Relaxed point defects in Ta5Rh (C2/m)

Each is one defect in a periodic cell, named by the atoms that it adds and removes. Nearby atoms may have rearranged, and its site needn't be the most stable one. Unless it was free, the lattice is the bulk crystal's, which may come from another functional.

One interstitial Ne atom (NeRh12Ta60), relaxed in r2SCAN with the lattice free:
73
Lattice="2.0872 9.9708 -6.1091 -4.1743 0 12.2181 6.1327 0 12.2061" pbc="T T T"
Ta 2.037 8.307 -1.059
Ta 2.049 4.99 -1.035
Ta 3.105 6.639 1.016
Ta 1.004 1.648 2.033
Ta 1.033 4.925 2.022
Ta 1.103 8.307 1.964
Rh 4.1 4.983 3.042
Rh 4.1 8.307 3.042
Ta 2.067 3.294 4.06
Ta 2.054 6.633 4.054
Ta -0.038 1.652 5.074
Ta -0.014 4.921 5.101
Ta 5.095 6.639 5.068
Ta 0.034 8.307 5.186
Ta 3.057 1.655 6.096
Ta 3.056 4.987 6.097
Ta 3.053 8.307 6.099
Ta 1.018 0.003 7.125
Ta 1.021 3.323 7.145
Ta 6.151 4.99 7.119
Ta 6.163 8.307 7.143
Ta 1.013 6.639 7.158
Ta 4.059 0.009 8.139
Ta -1.054 1.717 8.131
Ta 4.045 3.348 8.133
Ta -1.083 4.994 8.142
Ta 4.066 6.652 8.133
Ta 4.066 9.961 8.133
Ta -1.11 8.307 8.153
Rh 7.166 6.595 9.145
Rh 2.013 1.66 9.151
Rh 2.013 5.01 9.151
Rh 2.013 8.307 9.151
Ta 5.136 8.307 10.149
Ta -0.033 0.009 10.163
Ta 5.08 1.717 10.171
Ta -0.02 3.348 10.169
Ta 5.109 4.994 10.16
Ta -0.041 6.652 10.169
Ta -0.041 9.961 10.169
Ta 3.012 6.639 11.145
Ta 3.007 0.003 11.177
Ta -2.101 1.721 11.21
Ta 3.004 3.323 11.158
Ta 6.126 0.004 12.198
Ta 0.969 1.655 12.206
Ta 6.123 3.321 12.2
Ta 0.969 4.987 12.205
Ta 6.119 6.638 12.201
Ta 0.972 8.307 12.203
Ta 3.992 8.307 13.116
Ta 4.064 1.652 13.228
Ta 4.039 4.921 13.201
Ta -1.074 0.003 13.267
Ta -1.066 3.319 13.254
Ta 1.958 3.294 14.242
Ta 1.972 6.633 14.248
Rh 5.079 0.047 15.254
Rh -0.075 1.633 15.26
Rh 5.079 3.214 15.254
Rh 5.079 6.059 15.254
Ne 5.079 8.307 15.254
Ta 3.021 1.648 16.27
Ta 2.993 4.925 16.28
Ta 2.922 8.307 16.338
Ta 0.925 0.003 17.254
Ta 0.917 3.319 17.267
Ta 4.032 0.004 18.31
Ta 4.035 3.321 18.309
Ta 4.039 6.638 18.307
Ta 1.952 1.721 19.31
Rh 2.992 0.583 21.363
Rh 2.992 3.428 21.363
